Relaxed structures from a DFT study of these cases:
- bis(tert-butylimido)bis(dimethylamido)molybdenum adsorbed on a full inhibitor layer of bis(dimethylamino)dimethylsilane (bound by SiMe2(NMe2)2 + H* → SiC4H12N* + C2H7N; 1.8 per nm²) on amorphous Al2O3 with 7.2 OH per nm²
- the reaction O-H* + Mo(NtBu)2(NMe2)2 → O-Mo(NtBu)2(NMe2)* + HNMe2 (Mo(NtBu)2(NMe2)2 = bis(tert-butylimido)bis(dimethylamido)molybdenum) at a full inhibitor layer of bis(dimethylamino)dimethylsilane (bound by SiMe2(NMe2)2 + H* → SiC4H12N* + C2H7N; 1.8 per nm²) on amorphous Al2O3 with 7.2 OH per nm²
- the reaction O-[C4H12NSi]* + Mo(NtBu)2(NMe2)2 → O-Mo(NtBu)2(NMe2)* + [C4H12NSi]NMe2 (Mo(NtBu)2(NMe2)2 = bis(tert-butylimido)bis(dimethylamido)molybdenum) at a full inhibitor layer of bis(dimethylamino)dimethylsilane (bound by SiMe2(NMe2)2 + H* → SiC4H12N* + C2H7N; 1.8 per nm²) on amorphous Al2O3 with 7.2 OH per nm²
- bis(tert-butylimido)bis(dimethylamido)molybdenum adsorbed on a full inhibitor layer of bis(dimethylamino)dimethylsilane (bound by SiMe2(NMe2)2 + H* → SiC4H12N* + C2H7N; 1.8 per nm²), less one molecule per cell, on amorphous Al2O3 with 7.2 OH per nm²
- the reaction O-H* + Mo(NtBu)2(NMe2)2 → O-Mo(NtBu)2(NMe2)* + HNMe2 (Mo(NtBu)2(NMe2)2 = bis(tert-butylimido)bis(dimethylamido)molybdenum) at a full inhibitor layer of bis(dimethylamino)dimethylsilane (bound by SiMe2(NMe2)2 + H* → SiC4H12N* + C2H7N; 1.8 per nm²), less one molecule per cell, on amorphous Al2O3 with 7.2 OH per nm²
- the reaction O-[C4H12NSi]* + Mo(NtBu)2(NMe2)2 → O-Mo(NtBu)2(NMe2)* + [C4H12NSi]NMe2 (Mo(NtBu)2(NMe2)2 = bis(tert-butylimido)bis(dimethylamido)molybdenum) at a full inhibitor layer of bis(dimethylamino)dimethylsilane (bound by SiMe2(NMe2)2 + H* → SiC4H12N* + C2H7N; 1.8 per nm²), less one molecule per cell, on amorphous Al2O3 with 7.2 OH per nm²

They can include metastable forms and reference structures, such as a clean host or a free molecule. Learned potentials proposed many of the starting structures, and made any amorphous part.

A slab (Al36C18H59MoN5O61Si2), relaxed in r2SCAN+rVV10 with the first 52 atoms held:
182
Lattice="10.3634 0 0 -0.0736 10.699 0 0 0 35" pbc="T T F"
H 0.559 4.656 6
H 9.607 0.713 6.199
H 5.632 10.403 6.731
O 0.467 5.129 6.829
O 9.748 10.666 6.761
H 9.216 6.821 7.071
O 5.081 10.394 7.52
H 5.85 3.325 7.611
H 1.074 0.032 7.696
O 8.667 6.339 7.703
O 9.895 2.857 7.856
O 7.309 9.059 7.923
O 7.394 1.112 8.008
O 5.21 2.731 8.013
O 2.407 3.369 8.13
Al 9.449 4.684 8.081
Al 1.776 5.05 8.104
O 2.843 6.349 8.106
Al 8.641 10.293 8.097
O 1.708 0.529 8.281
Al 1.059 2.227 8.485
Al 5.694 1.061 8.626
O 7.882 4.029 8.639
O 9.609 8.793 8.656
Al 8.473 2.212 8.85
Al 5.698 9.097 8.78
Al 8.071 7.672 8.858
O 3.776 9.044 9.201
Al 3.864 3.176 9.336
O 0.419 4.942 9.326
O 9.387 0.712 9.424
Al 3.141 7.388 9.432
O 4.031 1.361 9.509
O 6.329 7.542 9.528
Al 2.936 10.63 9.5
O 5.972 10.427 9.972
Al 6.879 4.149 10.114
O 0.801 2.328 10.245
O 5.134 4.168 10.174
Al 10.305 8.272 10.16
O 1.593 7.613 10.329
O 9.011 7.104 10.36
O 7.605 2.534 10.503
O 2.728 4.054 10.619
Al 0.226 0.58 10.739
O 4.096 6.629 10.674
Al 0.954 4.024 10.781
O 1.936 10.629 10.955
O 7.274 5.504 11.122
Al 5.875 6.843 11.183
O 9.971 9.604 11.252
Al 4.009 4.947 11.604
Al 5.892 10.113 11.632
Al 8.901 5.93 11.714
O 10.046 4.529 11.953
Al 8.022 1.819 12.087
Al 1.966 7.247 12.063
O 9.737 1.31 12.245
O 6.376 8.453 12.208
O 4.39 10.542 12.457
O 6.878 0.562 12.577
O 2.472 5.644 12.563
O 5.234 5.976 12.613
O 0.233 7.385 12.628
O 4.544 3.557 12.732
Al 2.555 10.407 12.685
Al 10.107 9.106 12.9
O 2.689 8.541 13.011
O 7.676 3.128 13.194
O 2.326 1.415 13.343
O 8.596 5.878 13.542
O 0.857 10.236 13.562
Al 0.38 1.212 13.767
Al 3.515 2.593 13.798
Al 6.033 3.341 13.756
Al 9.642 4.293 13.835
Al 7.07 8.513 13.893
Al 5.378 0.244 13.99
O 8.819 8.591 13.954
O 0.351 2.916 14.332
Al 2.258 5.362 14.31
Al 5.139 6.159 14.31
Al 9.935 6.998 14.438
O 5.097 1.914 14.465
O 0.532 5.484 14.524
H 1.28 3.258 14.621
O 2.684 3.76 14.771
O 3.496 6.602 14.837
O 6.493 7.153 14.829
O 3.909 9.942 14.801
O 6.646 10.019 14.797
O 6.055 4.723 14.874
Al 2.818 8.347 14.862
O 9.418 0.992 15.103
Al 7.643 5.601 15.14
O 0.953 8.031 15.098
O 8.651 4.082 15.421
Al 8.022 10.687 15.735
H 3.849 10.075 15.763
O 8.866 6.723 15.959
H 0.793 8.417 15.968
Al 9.086 2.512 16.137
H 8.572 7.568 16.356
H 4.151 1.02 16.583
O 7.507 1.507 16.575
O 2.888 8.659 16.615
H 4.436 4.566 16.665
O 8.462 9.403 16.829
H 2.514 5.487 16.943
H 3.772 3.021 17.162
H 1.072 6.43 17.228
H 5.016 10.328 17.21
H 6.721 5.2 17.336
H 5.307 6.823 17.278
C 4.785 0.662 17.391
C 4.439 3.823 17.466
O 9.958 2.617 17.646
H 8.972 9.632 17.609
Si 6.269 1.725 17.704
N 5.782 3.353 17.713
C 2.047 6.173 17.651
Si 3.098 7.701 17.91
C 6.681 4.402 18.099
C 4.926 7.391 18.128
H 5.483 8.332 18.139
H 4.179 0.652 18.301
H 7.694 4.035 18.262
H 4.009 4.287 18.357
H 1.873 5.595 18.557
H 9.992 5.687 18.805
H 0.556 8.117 18.816
H 6.353 4.903 19.02
H 5.173 6.844 19.039
H 7.136 0.042 19.22
C 6.912 1.109 19.323
H 0.908 9.798 19.276
N 2.549 8.453 19.361
Mo 10.301 2.929 19.521
H 8.5 6.264 19.55
C 1.145 8.741 19.496
H 7.817 1.588 19.692
C 9.416 5.684 19.73
N 1.516 3.615 19.94
H 3.742 5.29 19.905
H 6.131 1.211 20.083
H 4.067 2.78 20.06
N 9.079 4.332 20.131
H 4.426 8.96 20.132
H 3.266 10.297 20.135
C 3.374 9.208 20.27
H 9.279 9.776 20.375
H 10.004 6.201 20.505
H 0.793 8.534 20.515
N 9.902 1.652 20.657
H 2.397 6.06 20.741
C 3.137 5.261 20.809
C 3.54 2.799 21.016
C 2.467 3.895 21.005
H 7.313 4.976 21.05
H 3.088 1.821 21.182
C 8.158 4.303 21.243
H 3.112 8.986 21.315
C 8.941 10.161 21.336
H 7.883 10.402 21.254
H 1.38 10.668 21.327
H 7.767 3.299 21.39
C 9.822 0.704 21.75
H 3.792 5.468 21.66
H 4.271 2.988 21.808
H 9.057 9.375 22.085
C 0.868 0.288 22.185
H 8.635 4.635 22.178
C 1.727 3.95 22.349
H 1.01 4.774 22.34
H 1.179 3.029 22.523
H 1.392 1.112 22.666
H 8.071 1.597 22.683
C 9.105 1.363 22.937
H 0.736 10.159 22.896
H 9.607 2.281 23.241
H 2.429 4.111 23.171
H 9.098 0.67 23.781

A slab (Al36C8H36N2O61Si2), relaxed in r2SCAN+rVV10 with the first 52 atoms held:
145
Lattice="10.3634 0 0 -0.0736 10.699 0 0 0 27.5" pbc="T T F"
H 0.559 4.656 6
H 9.607 0.713 6.199
H 5.632 10.403 6.731
O 0.467 5.129 6.829
O 9.748 10.666 6.761
H 9.216 6.821 7.071
O 5.081 10.394 7.52
H 5.85 3.325 7.611
H 1.074 0.032 7.696
O 8.667 6.339 7.703
O 9.895 2.857 7.856
O 7.309 9.059 7.923
O 7.394 1.112 8.008
O 5.21 2.731 8.013
O 2.407 3.369 8.13
Al 9.449 4.684 8.081
Al 1.776 5.05 8.104
O 2.843 6.349 8.106
Al 8.641 10.293 8.097
O 1.708 0.529 8.281
Al 1.059 2.227 8.485
Al 5.694 1.061 8.626
O 7.882 4.029 8.639
O 9.609 8.793 8.656
Al 8.473 2.212 8.85
Al 5.698 9.097 8.78
Al 8.071 7.672 8.858
O 3.776 9.044 9.201
Al 3.864 3.176 9.336
O 0.419 4.942 9.326
O 9.387 0.712 9.424
Al 3.141 7.388 9.432
O 4.031 1.361 9.509
O 6.329 7.542 9.528
Al 2.936 10.63 9.5
O 5.972 10.427 9.972
Al 6.879 4.149 10.114
O 0.801 2.328 10.245
O 5.134 4.168 10.174
Al 10.305 8.272 10.16
O 1.593 7.613 10.329
O 9.011 7.104 10.36
O 7.605 2.534 10.503
O 2.728 4.054 10.619
Al 0.226 0.58 10.739
O 4.096 6.629 10.674
Al 0.954 4.024 10.781
O 1.936 10.629 10.955
O 7.274 5.504 11.122
Al 5.875 6.843 11.183
O 9.971 9.604 11.252
Al 4.009 4.947 11.604
Al 5.872 10.117 11.642
Al 8.894 5.928 11.708
O 10.07 4.551 11.959
Al 8.002 1.811 12.091
Al 1.993 7.274 12.08
O 9.726 1.316 12.204
O 6.36 8.455 12.207
O 4.376 10.543 12.507
O 6.867 0.547 12.587
O 2.475 5.646 12.563
O 5.236 5.972 12.615
O 0.285 7.428 12.668
Al 2.542 10.396 12.687
O 4.49 3.598 12.802
Al 10.103 9.132 12.899
O 2.736 8.532 13.074
O 7.598 3.109 13.176
O 2.303 1.435 13.306
O 8.629 5.92 13.515
O 0.883 10.243 13.527
Al 0.372 1.23 13.717
Al 3.506 2.549 13.794
Al 6.009 3.348 13.801
Al 9.708 4.345 13.834
Al 7.075 8.53 13.89
O 8.822 8.599 13.938
Al 5.367 0.233 14.04
Al 2.263 5.389 14.296
Al 5.147 6.165 14.316
O 0.246 2.895 14.368
O 5.06 1.913 14.497
Al 9.957 7.052 14.457
O 0.563 5.527 14.556
H 1.597 3.331 14.796
O 2.577 3.707 14.802
O 6.501 7.16 14.81
O 6.632 10.015 14.818
O 9.417 0.864 14.945
O 6.039 4.733 14.914
O 3.499 6.552 14.863
Al 2.839 8.335 14.945
O 3.909 9.962 14.921
Al 7.655 5.622 15.101
O 0.976 8.072 15.201
O 8.645 4.138 15.345
Al 8.048 10.678 15.718
Al 9.246 2.511 15.811
O 8.86 6.749 15.943
H 3.956 10.04 15.888
H 0.76 8.363 16.115
H 8.543 7.602 16.318
O 7.671 1.565 16.495
O 3.091 8.474 16.705
O 8.468 9.372 16.783
H 4.597 1.233 16.951
H 9.362 9.352 17.147
H 1.042 5.922 17.164
O 10.186 2.555 17.271
H 0.43 3.287 17.385
H 5.161 5.038 17.383
H 4.429 3.44 17.504
H 2.74 5.497 17.454
H 5.372 10.528 17.639
H 1.753 10.593 17.623
C 5.219 0.891 17.782
C 1.889 6.063 17.843
Si 6.805 1.865 17.903
C 5.133 4.119 17.986
H 7.487 5.367 17.955
Si 2.359 7.868 18.007
N 6.451 3.531 18.082
H 0.184 0.074 18.229
N 0.836 8.769 18.156
C 1.04 10.213 18.357
H 8.437 4.016 18.574
C 7.442 4.463 18.582
H 4.632 0.978 18.699
H 1.622 5.626 18.809
H 10.046 7.19 18.943
H 4.732 4.389 18.974
H 8.008 0.171 19.2
C 10.274 8.234 19.162
H 9.332 8.788 19.15
C 7.86 1.25 19.303
H 8.844 1.721 19.28
H 4.352 7.511 19.396
H 1.423 10.441 19.363
C 3.446 8.114 19.499
H 7.209 4.797 19.604
H 3.757 9.157 19.596
H 0.318 8.301 20.182
H 7.396 1.44 20.274
H 2.955 7.816 20.429

A slab (Al36C8H36N2O61Si2), relaxed in r2SCAN+rVV10 with the first 52 atoms held:
145
Lattice="10.3634 0 0 -0.0736 10.699 0 0 0 27.5" pbc="T T F"
H 0.559 4.656 6
H 9.607 0.713 6.199
H 5.632 10.403 6.731
O 0.467 5.129 6.829
O 9.748 10.666 6.761
H 9.216 6.821 7.071
O 5.081 10.394 7.52
H 5.85 3.325 7.611
H 1.074 0.032 7.696
O 8.667 6.339 7.703
O 9.895 2.857 7.856
O 7.309 9.059 7.923
O 7.394 1.112 8.008
O 5.21 2.731 8.013
O 2.407 3.369 8.13
Al 9.449 4.684 8.081
Al 1.776 5.05 8.104
O 2.843 6.349 8.106
Al 8.641 10.293 8.097
O 1.708 0.529 8.281
Al 1.059 2.227 8.485
Al 5.694 1.061 8.626
O 7.882 4.029 8.639
O 9.609 8.793 8.656
Al 8.473 2.212 8.85
Al 5.698 9.097 8.78
Al 8.071 7.672 8.858
O 3.776 9.044 9.201
Al 3.864 3.176 9.336
O 0.419 4.942 9.326
O 9.387 0.712 9.424
Al 3.141 7.388 9.432
O 4.031 1.361 9.509
O 6.329 7.542 9.528
Al 2.936 10.63 9.5
O 5.972 10.427 9.972
Al 6.879 4.149 10.114
O 0.801 2.328 10.245
O 5.134 4.168 10.174
Al 10.305 8.272 10.16
O 1.593 7.613 10.329
O 9.011 7.104 10.36
O 7.605 2.534 10.503
O 2.728 4.054 10.619
Al 0.226 0.58 10.739
O 4.096 6.629 10.674
Al 0.954 4.024 10.781
O 1.936 10.629 10.955
O 7.274 5.504 11.122
Al 5.875 6.843 11.183
O 9.971 9.604 11.252
Al 4.009 4.947 11.604
Al 5.873 10.116 11.641
Al 8.894 5.928 11.708
O 10.07 4.552 11.959
Al 8.002 1.811 12.091
Al 1.992 7.274 12.081
O 9.725 1.317 12.202
O 6.361 8.454 12.206
O 4.376 10.543 12.503
O 6.867 0.548 12.586
O 2.474 5.647 12.564
O 5.236 5.972 12.615
O 0.286 7.43 12.672
Al 2.541 10.397 12.687
O 4.488 3.598 12.798
Al 10.101 9.134 12.9
O 2.738 8.533 13.073
O 7.598 3.112 13.172
O 2.3 1.438 13.3
O 8.629 5.919 13.515
O 0.881 10.243 13.529
Al 0.369 1.23 13.717
Al 3.504 2.55 13.789
Al 6.007 3.348 13.795
Al 9.708 4.345 13.835
Al 7.074 8.529 13.89
O 8.82 8.599 13.938
Al 5.363 0.236 14.036
Al 2.262 5.391 14.297
Al 5.146 6.164 14.317
O 0.244 2.894 14.369
O 5.058 1.916 14.49
Al 9.958 7.052 14.461
O 0.562 5.526 14.559
H 1.6 3.331 14.799
O 2.578 3.709 14.8
O 6.5 7.157 14.808
O 6.625 10.014 14.815
O 9.406 0.865 14.939
O 6.037 4.73 14.912
O 3.498 6.554 14.862
Al 2.84 8.339 14.944
O 3.895 9.979 14.913
Al 7.654 5.62 15.099
O 0.98 8.069 15.208
O 8.647 4.139 15.347
Al 8.038 10.679 15.717
Al 9.241 2.51 15.809
O 8.857 6.746 15.946
H 3.933 10.069 15.88
H 0.769 8.35 16.129
H 8.537 7.598 16.32
O 7.663 1.565 16.495
O 3.111 8.485 16.7
O 8.46 9.37 16.777
H 4.597 1.401 16.937
H 9.355 9.353 17.137
H 1.129 5.907 17.178
O 10.185 2.533 17.266
H 0.396 3.287 17.409
H 4.623 3.658 17.463
H 5.465 5.203 17.496
H 2.832 5.525 17.496
H 1.743 10.595 17.606
H 5.274 10.649 17.635
C 5.183 1.024 17.777
Si 6.833 1.883 17.922
C 1.963 6.073 17.869
C 5.34 4.251 18.03
Si 2.389 7.89 18.012
H 7.842 5.278 18.123
N 0.846 8.761 18.139
H 0.165 0.056 18.193
N 6.606 3.563 18.161
C 1.028 10.209 18.335
H 4.588 1.142 18.687
C 7.637 4.398 18.749
H 8.573 3.846 18.84
H 1.691 5.639 18.834
H 10.045 7.176 18.899
H 4.898 4.486 19.011
C 10.283 8.213 19.138
H 9.348 8.778 19.143
H 7.893 0.059 19.17
C 7.839 1.144 19.298
H 8.86 1.531 19.284
H 1.396 10.449 19.343
H 4.392 7.625 19.416
C 3.463 8.194 19.504
H 3.734 9.248 19.585
H 7.342 4.762 19.744
H 0.332 8.255 20.157
H 7.394 1.353 20.273
H 2.978 7.893 20.436

A slab (Al36C20H66MoN6O61Si2), relaxed in r2SCAN+rVV10 with the first 52 atoms held:
192
Lattice="10.3634 0 0 -0.0736 10.699 0 0 0 35" pbc="T T F"
H 0.559 4.656 6
H 9.607 0.713 6.199
H 5.632 10.403 6.731
O 0.467 5.129 6.829
O 9.748 10.666 6.761
H 9.216 6.821 7.071
O 5.081 10.394 7.52
H 5.85 3.325 7.611
H 1.074 0.032 7.696
O 8.667 6.339 7.703
O 9.895 2.857 7.856
O 7.309 9.059 7.923
O 7.394 1.112 8.008
O 5.21 2.731 8.013
O 2.407 3.369 8.13
Al 9.449 4.684 8.081
Al 1.776 5.05 8.104
O 2.843 6.349 8.106
Al 8.641 10.293 8.097
O 1.708 0.529 8.281
Al 1.059 2.227 8.485
Al 5.694 1.061 8.626
O 7.882 4.029 8.639
O 9.609 8.793 8.656
Al 8.473 2.212 8.85
Al 5.698 9.097 8.78
Al 8.071 7.672 8.858
O 3.776 9.044 9.201
Al 3.864 3.176 9.336
O 0.419 4.942 9.326
O 9.387 0.712 9.424
Al 3.141 7.388 9.432
O 4.031 1.361 9.509
O 6.329 7.542 9.528
Al 2.936 10.63 9.5
O 5.972 10.427 9.972
Al 6.879 4.149 10.114
O 0.801 2.328 10.245
O 5.134 4.168 10.174
Al 10.305 8.272 10.16
O 1.593 7.613 10.329
O 9.011 7.104 10.36
O 7.605 2.534 10.503
O 2.728 4.054 10.619
Al 0.226 0.58 10.739
O 4.096 6.629 10.674
Al 0.954 4.024 10.781
O 1.936 10.629 10.955
O 7.274 5.504 11.122
Al 5.875 6.843 11.183
O 9.971 9.604 11.252
Al 4.009 4.947 11.604
Al 8.89 5.929 11.702
Al 5.946 10.119 11.684
O 10.098 4.574 11.972
Al 8.074 1.738 12.055
Al 2.047 7.308 12.076
O 9.835 1.343 12.205
O 6.36 8.405 12.202
O 7.324 0.236 12.396
O 2.535 5.681 12.627
O 5.227 5.953 12.626
Al 2.573 10.327 12.618
O 0.33 7.466 12.726
O 4.49 10.592 12.709
O 4.518 3.523 12.801
O 2.86 8.623 12.754
Al 10.07 9.147 12.878
O 7.545 2.912 13.225
O 2.316 1.348 13.338
O 8.685 5.954 13.509
O 0.886 10.166 13.626
Al 0.396 1.206 13.722
Al 3.502 2.508 13.778
Al 5.996 3.27 13.837
Al 9.818 4.411 13.834
Al 7.13 8.596 13.831
O 8.877 8.636 14.027
O 0.276 2.894 14.342
Al 5.176 6.191 14.324
Al 5.098 0.043 14.387
Al 2.349 5.452 14.359
Al 10.075 7.09 14.492
O 4.969 1.814 14.616
O 0.638 5.55 14.62
H 1.315 8.851 14.694
H 1.642 3.354 14.782
O 2.612 3.711 14.765
O 6.534 7.218 14.793
O 6.606 10.078 14.794
O 9.371 0.884 14.93
O 6.092 4.731 14.86
Al 7.698 5.657 15.068
O 3.591 6.503 15.111
O 1.285 8.018 15.227
O 8.72 4.191 15.295
O 4.202 9.286 15.422
H 2.556 0.445 15.537
H 5.044 8.84 15.626
Al 8.009 0.141 15.748
Al 9.299 2.558 15.718
O 8.94 6.8 15.934
H 0.412 10.158 15.926
Al 2.889 8.022 16.134
H 8.579 7.627 16.299
O 7.704 1.783 16.513
C 2.669 0.504 16.622
H 3.718 0.64 16.862
O 8.062 9.567 16.931
H 2.104 1.38 16.955
H 4.917 2.698 17.038
C 0.603 9.98 16.976
H 1.755 4.788 17.054
H 7.101 5.958 17.125
O 10.301 2.496 17.155
H 0.166 9.026 17.245
N 2.071 9.953 17.212
H 0.492 3.268 17.284
H 5.748 4.817 17.286
H 3.474 5.012 17.341
H 0.207 0.107 17.521
O 3.036 7.395 17.741
H 8.558 9.71 17.737
H 2.71 3.488 17.806
C 2.572 4.575 17.767
H 9.466 5.015 17.767
C 6.63 5.207 17.785
H 4.757 9.158 17.876
C 5.356 2.36 17.978
Si 7.202 2.493 17.96
H 5.068 1.319 18.118
N 7.558 4.159 18.151
C 8.833 4.692 18.601
H 6.299 5.789 18.652
H 4.922 2.946 18.789
C 4.911 9.328 18.937
Si 2.202 9.955 19.003
H 1.416 1.523 19.068
N 2.264 5.123 19.069
H 5.308 10.335 19.091
H 9.09 1.556 19.232
H 9.365 3.945 19.181
H 8.664 5.565 19.24
H 7.687 0.476 19.299
C 8.003 1.522 19.335
H 0.949 3.511 19.317
H 0.396 8.218 19.348
H 5.643 8.601 19.297
H 3.152 1.592 19.358
C 2.248 1.021 19.569
H 10.2 9.894 19.566
Mo 3.079 6.832 19.666
C 0.667 9.202 19.729
N 3.649 9.151 19.688
C 1.553 4.199 19.913
H 7.732 1.921 20.317
N 4.693 6.37 20.267
H 7.019 4.834 20.422
H 2.226 3.579 20.524
H 2.06 1.074 20.644
H 0.889 4.733 20.587
H 4.802 3.779 20.752
H 0.807 9.111 20.802
H 7.277 6.539 20.857
N 2.075 6.89 21.124
C 3.895 9.619 21.067
H 4.237 10.66 21.076
C 6.833 5.595 21.18
H 9.891 5.902 21.336
C 5.334 5.765 21.425
H 9.777 7.658 21.413
H 4.663 8.99 21.514
C 4.723 4.377 21.662
H 2.993 9.532 21.666
H 3.671 4.463 21.923
C 10.108 6.774 21.953
H 7.33 5.286 22.104
C 1.24 6.844 22.311
H 5.252 3.858 22.466
H 1.446 4.688 22.602
H 5.779 7.529 22.607
C 5.151 6.638 22.672
H 1.155 9.003 22.71
H 4.112 6.947 22.767
H 9.516 6.693 22.867
C 1.583 5.609 23.165
C 1.472 8.081 23.198
H 2.613 5.649 23.518
H 2.521 8.175 23.477
H 5.444 6.087 23.569
H 0.925 5.579 24.036
H 0.883 7.977 24.112

A slab (Al36C14H48MoN4O61Si), relaxed in r2SCAN+rVV10 with the first 52 atoms held:
165
Lattice="10.3634 0 0 -0.0736 10.699 0 0 0 35" pbc="T T F"
H 0.559 4.656 6
H 9.607 0.713 6.199
H 5.632 10.403 6.731
O 0.467 5.129 6.829
O 9.748 10.666 6.761
H 9.216 6.821 7.071
O 5.081 10.394 7.52
H 5.85 3.325 7.611
H 1.074 0.032 7.696
O 8.667 6.339 7.703
O 9.895 2.857 7.856
O 7.309 9.059 7.923
O 7.394 1.112 8.008
O 5.21 2.731 8.013
O 2.407 3.369 8.13
Al 9.449 4.684 8.081
Al 1.776 5.05 8.104
O 2.843 6.349 8.106
Al 8.641 10.293 8.097
O 1.708 0.529 8.281
Al 1.059 2.227 8.485
Al 5.694 1.061 8.626
O 7.882 4.029 8.639
O 9.609 8.793 8.656
Al 8.473 2.212 8.85
Al 5.698 9.097 8.78
Al 8.071 7.672 8.858
O 3.776 9.044 9.201
Al 3.864 3.176 9.336
O 0.419 4.942 9.326
O 9.387 0.712 9.424
Al 3.141 7.388 9.432
O 4.031 1.361 9.509
O 6.329 7.542 9.528
Al 2.936 10.63 9.5
O 5.972 10.427 9.972
Al 6.879 4.149 10.114
O 0.801 2.328 10.245
O 5.134 4.168 10.174
Al 10.305 8.272 10.16
O 1.593 7.613 10.329
O 9.011 7.104 10.36
O 7.605 2.534 10.503
O 2.728 4.054 10.619
Al 0.226 0.58 10.739
O 4.096 6.629 10.674
Al 0.954 4.024 10.781
O 1.936 10.629 10.955
O 7.274 5.504 11.122
Al 5.875 6.843 11.183
O 9.971 9.604 11.252
Al 4.009 4.947 11.604
Al 5.88 10.111 11.636
Al 8.894 5.923 11.708
O 10.066 4.543 11.959
Al 8.007 1.81 12.091
Al 1.993 7.275 12.078
O 9.73 1.313 12.207
O 6.37 8.451 12.202
O 4.383 10.549 12.477
O 6.87 0.546 12.586
O 2.481 5.654 12.573
O 5.232 5.982 12.619
O 0.282 7.43 12.669
Al 2.551 10.399 12.691
O 4.492 3.601 12.792
Al 10.098 9.136 12.9
O 2.736 8.534 13.064
O 7.607 3.114 13.171
O 2.297 1.439 13.299
O 8.624 5.913 13.516
O 0.887 10.231 13.545
Al 0.368 1.219 13.728
Al 3.505 2.554 13.782
Al 6.012 3.354 13.792
Al 9.695 4.322 13.835
Al 7.078 8.519 13.884
O 8.826 8.599 13.949
Al 5.381 0.241 14.012
Al 2.259 5.408 14.307
Al 5.145 6.173 14.322
O 0.24 2.878 14.395
Al 9.955 7.031 14.44
O 5.065 1.917 14.474
O 0.552 5.498 14.546
H 1.598 3.336 14.791
O 2.577 3.715 14.794
O 6.504 7.159 14.818
O 6.627 9.998 14.807
O 9.382 0.855 14.928
O 6.036 4.737 14.902
O 3.501 6.575 14.89
Al 2.835 8.369 14.934
O 3.887 10.002 14.853
Al 7.651 5.619 15.114
O 1.007 7.986 15.205
O 8.635 4.126 15.35
Al 8.034 10.658 15.72
Al 9.211 2.488 15.812
H 3.857 10.142 15.815
O 8.875 6.746 15.938
H 0.912 7.948 16.173
H 8.588 7.595 16.34
O 7.614 1.542 16.47
O 3.013 8.649 16.689
H 4.383 1.176 16.765
O 8.46 9.393 16.836
H 4.813 4.975 17.221
H 0.901 5.167 17.227
O 10.079 2.471 17.314
H 4.136 3.349 17.292
H 5.253 10.459 17.3
H 0.453 3.065 17.449
C 5.046 0.791 17.541
H 2.595 5.645 17.464
H 9.166 9.579 17.462
H 7.167 5.326 17.558
Si 6.573 1.829 17.752
N 6.168 3.488 17.805
C 4.83 4.031 17.783
C 1.618 5.584 17.95
H 8.174 4.007 18.169
C 7.172 4.44 18.216
H 6.145 7.039 18.319
H 9.504 6.374 18.375
N 1.169 6.901 18.368
H 4.479 0.75 18.472
Mo 2.538 8.32 18.472
H 6.356 8.772 18.541
H 4.443 4.247 18.79
H 1.704 4.891 18.801
C 10.245 6.84 19.035
C 6.323 7.815 19.062
H 10.315 0.889 19.193
H 7.003 4.825 19.231
N 1.67 9.651 19.221
H 7.684 0.27 19.317
C 7.422 1.33 19.32
H 2.39 1.537 19.303
H 9.909 7.844 19.292
N 3.949 7.871 19.412
H 8.338 1.9 19.469
H 7.3 7.646 19.525
H 10.302 6.242 19.956
C 0.054 0.365 20.145
C 5.205 7.809 20.111
H 6.758 1.511 20.17
H 9.641 10.229 20.17
C 2.455 1.035 20.271
H 5.105 5.654 20.319
C 1.408 10.553 20.319
H 3.479 0.692 20.428
H 5.278 9.947 20.444
H 10.152 1.051 20.954
C 5.243 6.53 20.952
C 5.375 9.028 21.024
H 2.21 1.755 21.055
H 6.201 6.439 21.47
H 6.366 9.017 21.485
C 1.542 9.805 21.648
H 4.442 6.545 21.694
H 0.826 8.981 21.688
H 2.544 9.39 21.75
H 4.627 9.031 21.817
H 1.347 10.475 22.489
